Relaxed surfaces of YBi3Ru4O14 (R-3m)

Miller indices refer to the conventional cell with roughly a = 7.3 Å, c = 18.1 Å. A slab's termination, or an adsorbate's site, needn't be the most stable one. Unless it was free, the lattice is the bulk crystal's, which may come from another functional.

A (10-11) slab (6 Bi, 28 O, 8 Ru and 2 Y atoms, net moment 1.3 μB), relaxed in RPBE with the first 19 atoms held:
44
Lattice="7.3533 0 0 3.6774 6.4178 0 0 0 25.8246" pbc="T T F"
O 7.352 2.055 10.401
Y 0 0 11.122
Ru 3.677 0 11.122
Bi 1.839 3.209 11.122
Bi 5.515 3.209 11.122
O 3.679 4.363 11.843
O 2.156 0.866 12.138
O 5.172 0.872 12.153
O 7.354 4.683 12.165
O 7.352 0.378 13.659
O 5.867 2.998 13.66
O 8.836 2.992 13.665
Ru 1.839 1.053 14.127
Ru 5.515 1.053 14.127
Bi 3.677 4.262 14.127
Ru 7.354 4.262 14.127
O 3.678 1.728 14.594
O 5.872 5.533 14.589
O 8.841 5.526 14.594
O 5.071 0.838 7.732
O 2.174 0.87 7.732
O 7.328 4.824 7.807
Bi 7.557 1.967 8.111
Ru 3.699 2.092 8.245
Ru 9.058 5.435 8.239
Ru 5.569 5.362 8.263
O 2.091 3.368 8.61
O 5.086 3.462 8.609
O 3.668 6.152 8.685
O 3.681 1.748 10.137
O 5.838 5.535 10.168
O 8.867 5.553 10.161
O 7.355 3.736 16.001
O 1.568 1.208 16.11
O 5.806 1.198 16.093
O 3.677 4.257 16.383
Y 3.72 2.134 17.016
Ru 7.347 2.231 17.228
Bi 5.475 5.603 17.198
Bi 9.219 5.567 17.184
O 3.682 0.182 17.952
O 7.34 0.338 18.063
O 5.83 2.865 18.1
O 8.843 2.865 18.113

A (10-11) slab (6 Bi, 28 O, 8 Ru and 2 Y atoms, net moment 1.3 μB), relaxed in RPBE with the first 30 atoms held:
44
Lattice="7.3533 0 0 3.6774 6.4178 0 0 0 25.8246" pbc="T T F"
O 7.34 0.338 6.512
O 5.83 2.865 6.475
O 8.843 2.865 6.462
O 3.682 0.182 6.623
Ru 7.347 2.231 7.346
Bi 5.475 5.603 7.376
Bi 9.219 5.567 7.391
Y 3.72 2.134 7.559
O 3.677 4.257 8.191
O 1.568 1.208 8.465
O 5.806 1.198 8.481
O 7.355 3.736 8.574
O 3.678 1.728 9.98
O 5.872 5.533 9.986
O 8.841 5.526 9.981
Ru 1.839 1.053 10.448
Ru 5.515 1.053 10.448
Bi 3.677 4.262 10.448
Ru 7.354 4.262 10.448
O 7.352 0.378 10.915
O 5.867 2.998 10.915
O 8.836 2.992 10.91
O 2.156 0.866 12.437
O 5.172 0.872 12.422
O 7.354 4.683 12.409
O 3.679 4.363 12.732
Y 0 0 13.452
Ru 3.677 0 13.452
Bi 1.839 3.209 13.452
Bi 5.515 3.209 13.452
O 3.682 1.761 14.432
O 7.361 2.034 14.437
O 5.821 5.538 14.405
O 8.893 5.551 14.416
O 2.117 3.364 16.015
O 5.065 3.469 15.975
O 3.678 6.116 15.991
Ru 3.716 2.085 16.334
Ru 5.571 5.348 16.317
Ru 9.081 5.42 16.347
Bi 7.593 1.962 16.59
O 7.34 4.799 16.734
O 5.069 0.824 16.843
O 2.207 0.851 16.857

A (10-11) slab with C added as an adsorbate (6 Bi, 1 C, 28 O, 8 Ru and 2 Y atoms, net moment 1 μB), relaxed in RPBE with the first 30 atoms held:
45
Lattice="7.3533 0 0 -3.6759 6.4178 0 0 0 25.8246" pbc="T T F"
O -0.013 0.338 6.512
O -1.523 2.865 6.475
O 1.489 2.865 6.462
O 3.682 0.182 6.623
Ru -0.006 2.231 7.346
Bi -1.878 5.603 7.376
Bi 1.866 5.567 7.391
Y 3.72 2.134 7.559
O 3.677 4.257 8.191
O 1.568 1.208 8.465
O 5.806 1.198 8.481
O 0.002 3.736 8.574
O 3.678 1.728 9.98
O -1.482 5.533 9.986
O 1.488 5.526 9.981
Ru 1.839 1.053 10.448
Ru 5.515 1.053 10.448
Ru 0.001 4.262 10.448
Bi 3.677 4.262 10.448
O -0.001 0.378 10.915
O -1.487 2.998 10.915
O 1.483 2.992 10.91
O 2.156 0.866 12.437
O 5.172 0.872 12.422
O 0.001 4.683 12.409
O 3.679 4.363 12.732
Y 0 0 13.452
Ru 3.677 0 13.452
Bi -1.838 3.209 13.452
Bi 1.839 3.209 13.452
O -0.019 2.052 14.429
O 1.534 5.545 14.405
O 3.67 1.756 14.483
O -1.525 5.563 14.465
O 3.661 6.139 15.928
O 2.064 3.363 15.96
O 5.332 3.316 16.07
Ru 1.698 5.431 16.326
Ru -1.788 5.403 16.45
Ru 3.65 2.072 16.455
Bi 0.217 1.945 16.616
O 0.015 4.792 16.838
O 5.094 0.798 16.884
O 2.178 0.864 16.966
C 4.697 3.689 17.18

A (10-11) slab with C added as an adsorbate (6 Bi, 1 C, 28 O, 8 Ru and 2 Y atoms), relaxed in RPBE with the first 32 atoms held:
45
Lattice="7.3533 0 0 -3.6759 6.4178 0 0 0 25.8246" pbc="T T F"
O 5.071 0.838 6.482
O 2.174 0.87 6.482
O -0.025 4.824 6.557
Bi 0.204 1.967 6.861
Ru 3.699 2.092 6.995
Ru -1.785 5.362 7.013
Ru 1.705 5.435 6.989
O 2.091 3.368 7.36
O 5.086 3.462 7.359
O 3.668 6.152 7.435
O 3.681 1.748 8.887
O -1.515 5.535 8.918
O 1.514 5.553 8.911
O -0.001 2.055 9.151
Y 0 0 9.872
Ru 3.677 0 9.872
Bi -1.838 3.209 9.872
Bi 1.839 3.209 9.872
O 3.679 4.363 10.593
O 2.156 0.866 10.888
O 5.172 0.872 10.903
O 0.001 4.683 10.915
O -0.001 0.378 12.409
O -1.487 2.998 12.41
O 1.483 2.992 12.415
Ru 1.839 1.053 12.877
Ru 5.515 1.053 12.877
Ru 0.001 4.262 12.877
Bi 3.677 4.262 12.877
O 3.678 1.728 13.344
O -1.482 5.533 13.339
O 1.488 5.526 13.344
O 1.476 1.314 14.797
O 5.846 1.147 14.896
O 0.031 4.016 14.932
O 3.514 4.137 15.099
Y 3.75 2.032 15.732
Ru -0.051 2.188 15.694
Bi 1.726 5.4 15.791
Bi -1.828 5.151 15.996
O 3.611 0.004 16.562
O -1.761 3.073 16.632
O 1.747 2.793 17.196
C 0.831 1.898 17.435
O 0.631 1.056 18.289

A (10-11) slab (6 Bi, 28 O, 8 Ru and 2 Y atoms, net moment 1.3 μB), relaxed in RPBE with the first 30 atoms held:
44
Lattice="7.3533 0 0 -3.6759 6.4178 0 0 0 25.8246" pbc="T T F"
O -0.013 0.338 6.512
O -1.523 2.865 6.475
O 1.489 2.865 6.462
O 3.682 0.182 6.623
Ru -0.006 2.231 7.346
Bi -1.878 5.603 7.376
Bi 1.866 5.567 7.391
Y 3.72 2.134 7.559
O 3.677 4.257 8.191
O 1.568 1.208 8.465
O 5.806 1.198 8.481
O 0.002 3.736 8.574
O 3.678 1.728 9.98
O -1.482 5.533 9.986
O 1.488 5.526 9.981
Ru 1.839 1.053 10.448
Ru 5.515 1.053 10.448
Ru 0.001 4.262 10.448
Bi 3.677 4.262 10.448
O -0.001 0.378 10.915
O -1.487 2.998 10.915
O 1.483 2.992 10.91
O 2.156 0.866 12.437
O 5.172 0.872 12.422
O 0.001 4.683 12.409
O 3.679 4.363 12.732
Y 0 0 13.452
Ru 3.677 0 13.452
Bi -1.838 3.209 13.452
Bi 1.839 3.209 13.452
O 3.681 1.761 14.432
O 0.008 2.031 14.44
O -1.535 5.538 14.404
O 1.541 5.553 14.416
O 2.118 3.365 16.018
O 5.064 3.469 15.977
O 3.678 6.116 16.005
Ru 3.718 2.085 16.336
Ru -1.785 5.351 16.316
Ru 1.728 5.422 16.347
Bi 0.245 1.971 16.593
O -0.015 4.795 16.723
O 5.063 0.822 16.848
O 2.207 0.853 16.862

A (10-11) slab (6 Bi, 28 O, 8 Ru and 2 Y atoms, net moment 0.3 μB), relaxed in r2SCAN with the first 18 atoms held:
44
Lattice="7.2462 0 0 3.6251 6.3402 0 0 0 25.6773" pbc="T T F"
Y 0 0 11.087
Ru 3.623 0 11.087
Bi 1.813 3.17 11.087
Bi 5.436 3.17 11.087
O 3.625 4.304 11.799
O 2.108 0.859 12.075
O 5.109 0.855 12.091
O 7.244 4.616 12.106
O 7.252 0.363 13.572
O 5.766 2.957 13.577
O 8.723 2.955 13.59
Ru 1.814 1.034 14.048
Ru 5.437 1.034 14.048
Bi 3.627 4.204 14.048
Ru 7.25 4.204 14.048
O 3.623 1.706 14.525
O 5.777 5.454 14.507
O 8.733 5.451 14.519
O 2.156 0.85 7.779
O 5.043 0.843 7.772
O 7.233 4.732 7.754
Bi 7.349 1.899 7.992
Ru 8.967 5.32 8.229
Ru 3.639 2.062 8.265
Ru 5.516 5.296 8.261
O 2.116 3.349 8.604
O 3.625 6.033 8.609
O 5.101 3.373 8.698
O 7.259 2.006 10.095
O 8.785 5.477 10.138
O 3.61 1.756 10.156
O 5.711 5.487 10.17
O 7.254 3.712 15.893
O 1.534 1.166 15.996
O 5.739 1.168 15.976
O 3.636 4.216 16.254
Y 3.625 2.129 16.937
Bi 9.077 5.486 17.044
Ru 7.249 2.152 17.097
Bi 5.421 5.495 17.059
O 3.636 0.166 17.792
O 7.245 0.318 17.905
O 5.744 2.817 17.939
O 8.755 2.82 17.936

A (10-17) slab (15 Bi, 70 O, 20 Ru and 5 Y atoms, net moment 1.9 μB), relaxed in r2SCAN with the first 44 atoms held:
110
Lattice="7.2462 0 0 -3.6105 15.8128 0 0 0 27.9909" pbc="T T F"
Bi 1.815 6.301 11.844
Bi 5.438 6.301 11.844
O -1.477 12.89 11.82
O 1.524 12.899 11.833
Ru 0.009 14.208 11.844
Y 3.632 14.208 11.844
O -1.506 15.517 11.855
O 1.495 15.526 11.868
O 3.625 5.017 12.221
O 0.007 4.581 12.252
O -2.134 10.383 12.409
O 2.156 10.376 12.399
O 3.619 2.1 12.844
Ru 1.811 1.298 13.031
Ru 5.434 1.298 13.031
Bi 0.006 9.204 13.031
Ru 3.629 9.204 13.031
O 0.003 0.496 13.218
O 2.145 8.026 13.653
O 5.102 8.033 13.663
O 3.633 13.391 13.841
O 0.005 13.828 13.81
O 1.517 2.892 14.207
O 5.762 2.883 14.194
Ru 0.002 4.201 14.218
Y 3.625 4.201 14.218
O 1.488 5.519 14.242
O 5.733 5.51 14.229
Bi -1.803 12.107 14.218
Bi 1.82 12.107 14.218
O 3.635 10.387 14.626
O 0.007 10.823 14.596
O 2.148 0.369 14.773
O 5.105 0.376 14.783
O 0.001 7.906 15.218
Ru 1.816 7.104 15.405
Ru 5.439 7.104 15.405
Ru 0.011 15.01 15.405
Bi 3.634 15.01 15.405
O 3.631 6.302 15.592
O -1.473 13.831 16.027
O 1.484 13.839 16.038
O 3.625 3.384 16.215
O -0.003 3.821 16.185
O -1.484 14.429 7.678
O 1.356 14.636 7.674
Bi 3.988 13.209 8.333
Ru 0.066 13.601 8.433
O -1.417 12.292 9.002
O 3.708 1.758 9.073
O -0.039 2.087 9.146
O 1.334 12.344 9.126
Bi 5.466 0.565 9.454
Bi 1.775 0.682 9.533
O 2.103 7.252 9.546
Y -0.002 8.646 9.545
O 2.1 9.733 9.501
O 5.142 7.267 9.552
O -2.151 9.753 9.608
Ru 3.608 8.374 9.683
O 3.748 14.794 9.712
O -0.02 14.681 9.953
O 1.366 4.53 10.082
O 5.723 4.51 10.154
O 3.655 12.137 10.414
Ru 0.006 3.435 10.621
Bi 3.805 3.381 10.593
Ru 1.824 11.315 10.623
Ru -1.8 11.3 10.672
O 0.014 10.472 10.882
O 1.445 2.151 11.277
O 5.685 2.185 11.259
O 0.012 7.653 11.392
O 3.614 7.96 11.525
Bi 1.779 2.122 16.444
Bi 5.469 2.101 16.477
O 2.103 8.7 16.616
O 5.161 8.678 16.642
O -2.089 11.34 16.585
O 2.105 11.346 16.58
Y 0.021 10.031 16.671
Ru 3.638 10.029 16.651
O 3.644 0.275 17.123
O -0.006 0.671 17.11
O 5.727 6.238 17.184
O 1.494 6.3 17.201
O 3.625 13.712 17.496
Ru -1.722 12.923 17.676
Ru 1.715 12.92 17.674
O -0.002 12.095 17.822
Bi 3.742 5.139 17.93
Ru 0.011 5.196 17.897
O 3.66 9.813 18.461
O 0.022 9.297 18.65
O 1.298 4.176 18.789
O 5.762 4.226 18.752
Bi -1.784 8.043 18.893
Bi 1.752 7.955 18.853
Ru -0.007 15.235 18.86
Y 3.615 15.435 19.02
O 3.585 2.908 19.242
O -1.578 14.011 19.196
O 1.576 14.005 19.181
O -0.02 6.588 19.263
O 3.677 6.674 19.327
Ru 5.388 2.439 19.364
Ru 1.78 2.459 19.378
O 2.132 0.579 19.468
O 5.043 0.552 19.525
O -0.042 1.906 19.641

A (20-25) slab (15 Bi, 70 O, 20 Ru and 5 Y atoms, net moment 0.3 μB), relaxed in r2SCAN with the first 43 atoms held:
110
Lattice="7.2462 0 0 -3.6138 15.8934 0 0 0 27.916" pbc="T T F"
Bi -0.002 0.879 11.806
Ru 3.621 0.879 11.806
O 2.148 2.21 11.766
O 5.105 2.211 11.778
Bi -1.809 8.825 11.806
Bi 1.815 8.825 11.806
O -1.476 15.44 11.834
O 1.481 15.441 11.846
O 0.004 10.142 12.044
O 3.623 10.546 12.212
O 1.517 4.718 12.39
O 5.762 4.716 12.375
O 0.01 13.03 12.795
Ru 0.002 5.884 12.987
Y 3.625 5.884 12.987
Ru -1.805 13.83 12.987
Ru 1.818 13.83 12.987
O 3.627 14.631 13.179
O -1.513 7.049 13.584
O 1.488 7.051 13.6
O 3.628 1.221 13.762
O 0 1.625 13.93
O -2.134 12.221 14.14
O 2.156 12.219 14.128
Bi 1.813 2.942 14.168
Bi 5.436 2.942 14.168
O -2.144 9.558 14.208
O 2.145 9.556 14.196
Bi 0.006 10.889 14.168
Ru 3.629 10.889 14.168
O 3.625 4.259 14.406
O -0.003 4.663 14.575
O -1.477 14.726 14.737
O 1.524 14.728 14.753
O 3.631 7.146 15.157
Y 0 0 15.349
Ru 3.623 0 15.349
Ru -1.807 7.947 15.349
Ru 1.816 7.947 15.349
O 0.001 8.747 15.541
O 2.108 1.165 15.946
O 5.109 1.168 15.962
O 3.635 11.231 16.124
O 2.708 1.322 7.143
O 5.405 0.68 7.904
Ru 3.786 1.673 8.437
Y -0.092 1.994 8.484
O 5.099 3.028 8.802
O 2.122 2.805 9.027
O 3.678 12.982 9.11
O 0.068 13.375 9.147
Bi 3.918 6.558 9.389
Bi 1.818 14.677 9.418
Bi -1.877 14.397 9.504
O 0.179 0.257 9.647
O 1.296 5.376 9.646
O 5.774 5.441 9.589
O -1.534 7.934 9.554
O 1.364 8.063 9.577
Ru 0.04 6.796 9.68
O 3.68 0.446 9.842
O -2.077 10.683 10.149
O 2.117 10.684 10.131
O -0.032 3 10.484
Ru 1.798 3.801 10.609
Ru 3.646 11.689 10.572
Ru 5.402 3.815 10.651
Y 0.141 11.844 10.661
O 3.607 4.665 10.765
O -2.09 13 11.215
O 3.636 7.366 11.334
O 2.133 12.975 11.25
O -0.008 7.175 11.519
O 0.087 11.735 16.309
O 1.494 3.71 16.462
O 5.737 3.72 16.465
Bi 1.942 12.939 16.453
Bi -1.731 13.081 16.471
Ru 0.008 5.036 16.574
Bi 3.669 5.023 16.65
O 1.472 6.39 16.567
O 5.757 6.36 16.568
O -0.031 14.715 17.048
O 2.125 8.749 17.111
O 5.17 8.732 17.138
O 3.735 14.547 17.124
O 0.004 1.341 17.495
Ru 5.361 2.13 17.59
Ru 1.867 2.157 17.559
O 3.625 2.88 17.744
Ru 3.634 9.817 17.77
Y 0.012 9.951 17.789
O 0.036 5.198 18.394
O -2.198 10.724 18.61
O 2.111 10.739 18.577
O 3.64 5.718 18.652
O 2.136 0.749 18.836
O 5.125 0.723 18.806
Bi 1.81 7.078 18.813
Bi 5.404 7.112 18.847
Ru 0.009 15.4 18.965
Bi -3.504 15.523 19.022
O 0.02 8.382 19.16
O 3.62 8.457 19.189
O -0.037 11.9 19.196
Ru -1.847 12.445 19.327
Ru 1.776 12.449 19.34
O 3.584 12.867 19.5
O -1.516 14.292 19.571
O 1.279 14.235 19.658

A (11-20) slab (9 Bi, 42 O, 12 Ru and 3 Y atoms, net moment 2.8 μB), relaxed in r2SCAN with the first 22 atoms held:
66
Lattice="7.3034 0 0 0.1097 10.2887 0 0 0 24.6939" pbc="T T F"
Ru 0 0 11.271
Ru 3.652 0 11.271
O 1.833 0.818 11.271
O 5.499 3.428 11.271
O 1.939 3.908 11.271
Bi 0.055 5.144 11.271
Y 3.707 5.144 11.271
O 5.474 6.381 11.271
O 1.914 6.861 11.271
O 5.58 9.471 11.271
O 4.006 1.289 12.739
O 3.408 8.999 12.739
O 6.985 1.286 12.759
O 0.428 9.002 12.759
Bi 1.853 2.572 13.081
Ru 5.505 2.572 13.081
Ru 1.908 7.716 13.081
Bi 5.56 7.716 13.081
O 4.025 3.858 13.403
O 7.004 3.855 13.423
O 0.409 6.433 13.423
O 3.388 6.431 13.403
O 1.892 4.78 7.366
O 5.533 5.495 7.353
O 1.773 1.246 7.62
O 5.675 9.046 7.608
Bi 3.784 0.114 7.688
O 5.537 1.608 7.69
Ru 0.06 5.143 7.743
O 1.779 8.575 7.694
Ru 3.713 5.136 7.762
Y 0.158 10.255 7.938
O 7.028 3.826 9.096
O 0.385 6.435 9.119
O 4.028 3.858 9.168
O 3.403 6.435 9.152
Bi 1.847 2.432 9.416
Ru 5.514 2.557 9.382
Ru 1.9 7.742 9.351
Bi 5.525 7.855 9.417
O 3.971 1.255 9.716
O 3.458 9.045 9.701
O 7.052 1.31 9.805
O 0.358 8.972 9.817
O 5.608 1.636 14.857
O 1.855 4.253 14.948
Ru 3.703 5.129 14.917
Ru 7.346 5.138 14.863
O 1.829 8.644 14.871
O 5.534 5.994 14.953
O 1.781 1.398 15.205
O 5.67 8.864 15.204
Y 0.121 10.287 15.25
Bi 3.762 10.263 15.346
O 3.157 6.432 16.141
O 4.127 3.732 16.187
O 6.987 3.848 16.292
O 0.391 6.409 16.313
Ru 5.523 2.494 16.537
Ru 1.894 7.75 16.552
Bi 1.587 2.836 16.763
Bi 5.864 7.46 16.782
O 4.209 1.237 17.022
O 7.077 1.433 17.021
O 0.356 8.813 17.045
O 3.257 8.992 17.008

A (21-34) slab (15 Bi, 70 O, 20 Ru and 5 Y atoms, net moment 1.9 μB), relaxed in r2SCAN with the first 40 atoms held:
110
Lattice="7.3014 0 0 -0.1106 17.7766 0 0 0 25.7804" pbc="T T F"
O 3.909 10.841 10.979
O 6.899 10.843 10.985
O 3.899 15.281 10.992
O 6.891 15.32 10.974
O 1.761 9.357 11.446
O 1.791 4.917 11.467
O 5.533 0.715 11.801
Ru 1.797 2.966 11.842
Bi 5.448 2.966 11.842
Bi 1.742 11.855 11.842
Ru 5.392 11.855 11.842
O 5.362 5.218 11.883
O 1.803 1.015 12.217
O 1.722 14.352 12.238
O 3.893 8.39 12.71
O 6.886 8.428 12.692
O 3.886 12.867 12.699
O 6.875 12.868 12.705
Y 3.594 5.933 12.89
Bi 7.244 5.933 12.89
Ru 3.538 14.821 12.89
Ru 7.189 14.821 12.89
O 0.302 3.437 13.089
O 3.294 3.476 13.07
O 0.202 16.774 13.075
O 3.191 16.776 13.081
O 5.354 15.29 13.542
O 5.385 10.85 13.563
Ru 1.795 0.011 13.938
Bi 5.446 0.011 13.938
O 1.825 6.648 13.897
Bi 1.74 8.899 13.938
Ru 5.391 8.899 13.938
O 1.655 11.151 13.979
O 5.427 2.509 14.334
O 5.396 6.948 14.313
O 0.289 1.023 14.795
O 3.278 1.024 14.802
O 0.186 14.323 14.806
O 3.178 14.361 14.788
O 5.214 11.627 7.433
Bi 1.776 0.564 7.623
O 1.936 6.843 7.987
O 1.795 2.734 8.069
Bi 6.965 12.02 8.388
O 3.699 1.077 8.523
O 7.17 1.095 8.522
Ru 1.741 8.49 8.613
O 3.956 14.242 8.571
O 6.939 14.262 8.553
Ru 0 2.997 8.885
Ru 3.579 3.018 8.89
O 0.158 9.337 8.872
O 3.22 9.549 8.923
Y 3.781 11.894 8.92
O 3.329 4.867 9.011
O 0.309 4.831 9.087
O 1.627 17.115 9.383
O 5.445 3.275 9.538
O 5.375 16.735 9.455
Ru 1.782 5.895 9.733
O 1.807 12.561 9.668
Ru 5.314 14.806 9.685
Bi 5.38 6.146 9.784
Bi 1.52 14.721 9.767
O 5.498 12.801 10.104
O 5.392 8.327 10.3
Bi 3.655 17.639 10.54
Y 7.145 17.718 10.635
O 0.275 2.432 10.69
O 3.328 2.523 10.692
O 0.199 6.881 10.654
O 3.339 6.858 10.658
Ru 3.575 8.88 10.81
Ru 7.223 8.901 10.811
Y 7.11 11.858 14.941
Ru 3.631 3.004 14.969
Ru 7.266 2.99 14.982
Bi 3.643 11.967 14.973
O 3.914 4.965 15.1
O 6.897 9.445 15.063
O 3.875 9.45 15.129
O 6.947 4.916 15.207
O 1.804 3.506 15.593
O 1.583 16.875 15.684
Bi 5.6 14.818 16.029
Ru 5.43 5.903 16.117
Bi 1.789 6.089 16.079
O 5.446 12.648 16.072
Ru 1.738 14.911 16.194
O 5.31 17.297 16.185
O 1.732 8.397 16.348
O 6.893 7.051 16.595
O 3.875 7.076 16.658
Y 3.428 0.052 16.841
O 1.806 13.129 16.765
O 3.789 2.445 16.852
O 7.223 2.449 16.898
Ru 7.132 8.948 16.895
O 0.505 10.806 16.946
Bi 0.062 0.159 17.043
Ru 3.638 8.928 16.984
O 0.168 15.376 17.201
O 3.087 15.585 17.277
Ru 2.235 11.397 17.423
O 5.27 4.937 17.521
O 5.433 9.224 17.48
Bi 1.913 3 17.792
O 1.949 0.948 18.191
O 2.964 10.031 18.378

A (21-31) slab (15 Bi, 70 O, 20 Ru and 5 Y atoms, net moment 5.7 μB), relaxed in r2SCAN with the first 46 atoms held:
110
Lattice="7.3034 0 0 -3.4871 15.8519 0 0 0 28.8036" pbc="T T F"
O -0.209 11.756 12.174
O 4.115 11.764 12.193
O 5.511 1.671 12.35
O 1.768 1.204 12.46
Y 0 0 12.742
Bi 3.652 0 12.742
O 0.409 6.599 12.702
O 3.388 6.601 12.722
Bi -1.744 7.926 12.742
Ru 1.908 7.926 12.742
O 0.428 9.251 12.762
O 3.408 9.253 12.782
O 2.048 14.648 13.024
O -1.695 14.181 13.134
O -0.299 4.088 13.291
O 4.025 4.095 13.309
O 1.943 11.64 13.73
Bi 1.853 2.918 13.917
Ru 5.505 2.918 13.917
Ru 0.11 10.844 13.917
Ru 3.761 10.844 13.917
O -1.723 10.047 14.104
O -0.318 1.74 14.524
O 4.006 1.747 14.543
O 1.914 7.506 14.7
O 5.474 7.039 14.81
Bi 0.055 5.835 15.092
Y 3.707 5.835 15.092
O -0.208 12.436 15.072
O 4.115 12.434 15.052
Ru -1.689 13.761 15.092
Bi 1.963 13.761 15.092
O -3.169 15.086 15.112
O -0.189 15.088 15.132
O 1.939 4.631 15.374
O 5.499 4.164 15.484
O 3.408 9.923 15.64
O 0.428 9.931 15.659
O 1.833 1.623 16.08
Ru 0 0.827 16.267
Ru 3.652 0.827 16.267
Bi -1.743 8.753 16.267
Ru 1.908 8.753 16.267
O 5.471 0.03 16.454
O 0.409 7.582 16.893
O 3.388 7.575 16.874
O 2.046 6.008 7.732
O 5.51 5.359 7.782
Bi -0.15 3.972 8.17
O 2.022 2.962 8.293
Y 3.622 4.404 8.359
O 5.431 2.604 8.497
O 0.372 8.329 8.739
O 3.271 8.389 8.659
Bi -1.481 7.105 9.117
Ru 1.914 7.204 9.127
O 0.349 5.925 9.8
O 3.295 5.968 9.964
O 1.78 11.232 10.02
O -1.614 11.691 10.037
Bi 2.07 2.015 10.209
Ru 5.503 2.02 10.344
Bi 3.573 9.966 10.34
O 6.856 0.813 10.398
O 4.001 0.852 10.374
O -0.351 3.496 10.375
O 3.917 3.431 10.465
Y 0.026 10.066 10.476
O -1.731 8.767 10.712
O 1.905 8.401 10.834
O -0.181 14.029 11.047
O -3.069 14.122 10.996
O 5.527 5.813 11.401
Ru -1.752 12.939 11.433
Bi 1.747 12.895 11.44
Ru 0.036 5.017 11.567
Ru 3.662 5.033 11.603
O 1.849 4.242 11.805
O -1.646 13.251 17.194
O -0.429 2.382 17.325
O 4.014 2.452 17.35
Ru 5.521 3.662 17.305
O 3.954 4.995 17.331
Y 0.137 11.603 17.253
Bi 2.021 3.711 17.443
O -0.277 5.017 17.378
O 1.866 13.065 17.432
Bi 3.761 11.647 17.523
O -3.182 15.612 17.822
O -0.185 15.697 17.856
O 1.92 10.023 17.969
O -1.537 10.322 18.055
O 5.541 7.406 18.377
Ru 0.112 6.604 18.489
Ru 3.648 6.629 18.505
Ru -1.682 14.658 18.559
Bi 1.958 14.865 18.641
O 1.892 5.796 18.667
O -0.244 13.966 19.617
O 3.341 8.017 19.697
O 0.416 8.05 19.665
O 4.203 14.043 19.702
Ru 1.953 9.297 19.823
Bi -1.566 9.343 19.979
O 1.966 12.773 20.241
Ru 3.782 12.258 20.266
Ru 0.146 12.289 20.374
O 0.471 10.397 20.466
O 3.385 10.407 20.459
O -1.69 11.735 20.459

A (21-34) slab (15 Bi, 70 O, 20 Ru and 5 Y atoms, net moment 3.2 μB), relaxed in r2SCAN with the first 50 atoms held:
110
Lattice="7.3014 0 0 -0.1106 17.7766 0 0 0 27.8764" pbc="T T F"
O 5.536 6.626 11.801
Ru 1.8 8.877 11.842
Bi 5.451 8.877 11.842
Bi 1.745 17.766 11.842
Ru 5.395 17.766 11.842
O 5.366 11.129 11.883
O 1.836 2.487 12.238
O 1.806 6.926 12.217
O 3.999 1.001 12.699
O 6.989 1.002 12.705
O 3.897 14.301 12.71
O 6.889 14.339 12.692
Ru 0.002 2.955 12.89
Ru 3.652 2.955 12.89
Bi -0.054 11.844 12.89
Y 3.597 11.844 12.89
O 0.316 4.909 13.075
O 3.305 4.91 13.081
O 0.305 9.348 13.089
O 3.297 9.387 13.07
O 5.468 3.424 13.542
O 5.388 16.761 13.563
Ru 1.798 5.922 13.938
Bi 5.449 5.922 13.938
O 1.828 12.559 13.897
Bi 1.743 14.81 13.938
Ru 5.394 14.81 13.938
O 1.658 17.062 13.979
O 5.43 8.419 14.334
O 5.399 12.859 14.313
O 0.3 2.457 14.806
O 3.292 2.496 14.788
O 0.292 6.934 14.795
O 3.281 6.935 14.802
Y 0 0 14.986
Bi 3.651 0 14.986
Ru -0.055 8.888 14.986
Ru 3.595 8.888 14.986
O 3.909 10.841 15.171
O 6.899 10.843 15.177
O 3.899 15.281 15.185
O 6.891 15.32 15.166
O 1.761 9.357 15.638
O 1.791 4.917 15.659
O 5.533 0.715 15.994
Ru 1.797 2.966 16.034
Bi 5.448 2.966 16.034
Bi 1.742 11.855 16.034
Ru 5.392 11.855 16.034
O 5.362 5.218 16.075
O 5.213 16.902 7.6
Bi 5.237 14.822 8.015
O 4.135 2.354 8.542
O 6.981 2.648 8.521
Bi 7.119 17.673 8.65
O -0.048 15.49 8.809
O 3.36 15.468 8.921
Y 3.896 0.074 8.96
O 5.487 4.921 9.443
O 1.872 0.48 9.614
Ru 5.499 3.028 9.617
Bi 1.569 3.014 9.722
O 1.752 5.142 9.721
O 0.08 13.037 9.936
O 5.653 0.949 10.082
O 5.359 14.526 10.177
Ru 1.593 12.247 10.302
O 3.233 12.993 10.48
Bi 3.72 5.693 10.704
O 0.305 8.326 10.709
O 3.199 8.525 10.679
Ru 7.176 14.897 10.749
Ru 3.558 14.892 10.802
Y 0.142 6.017 10.898
O 4.04 3.452 11.016
O 7.046 3.451 10.973
O 6.91 16.801 11.007
O 3.881 16.807 11.076
O 1.722 15.331 11.368
O 1.813 10.858 11.588
O 1.776 0.991 16.331
O 1.733 14.33 16.312
O 3.907 12.917 16.813
O 6.865 12.932 16.786
O 3.827 8.355 16.87
O 6.965 8.46 16.886
Ru 3.605 14.788 16.964
Ru 7.148 14.782 16.954
O 0.269 3.349 17.197
O 3.32 3.429 17.211
Y 3.588 6.027 17.221
O 0.132 16.798 17.209
O 3.249 16.789 17.224
Bi 7.199 6.047 17.36
O 5.348 10.618 17.434
O 5.37 15.268 17.659
Ru 5.383 8.82 17.774
Ru 1.818 0.087 18.038
Bi 5.446 17.603 18.072
O 5.406 6.961 18.315
O 5.457 2.531 18.379
O 1.82 6.548 18.486
O 0.283 0.962 18.891
O 3.232 1.058 18.861
Ru 0.032 2.875 19.017
Ru 3.605 2.91 19.02
O 7.173 4.804 19.349
O 3.743 4.818 19.366
O 1.805 3.184 19.819
Bi 1.826 5.388 20.221
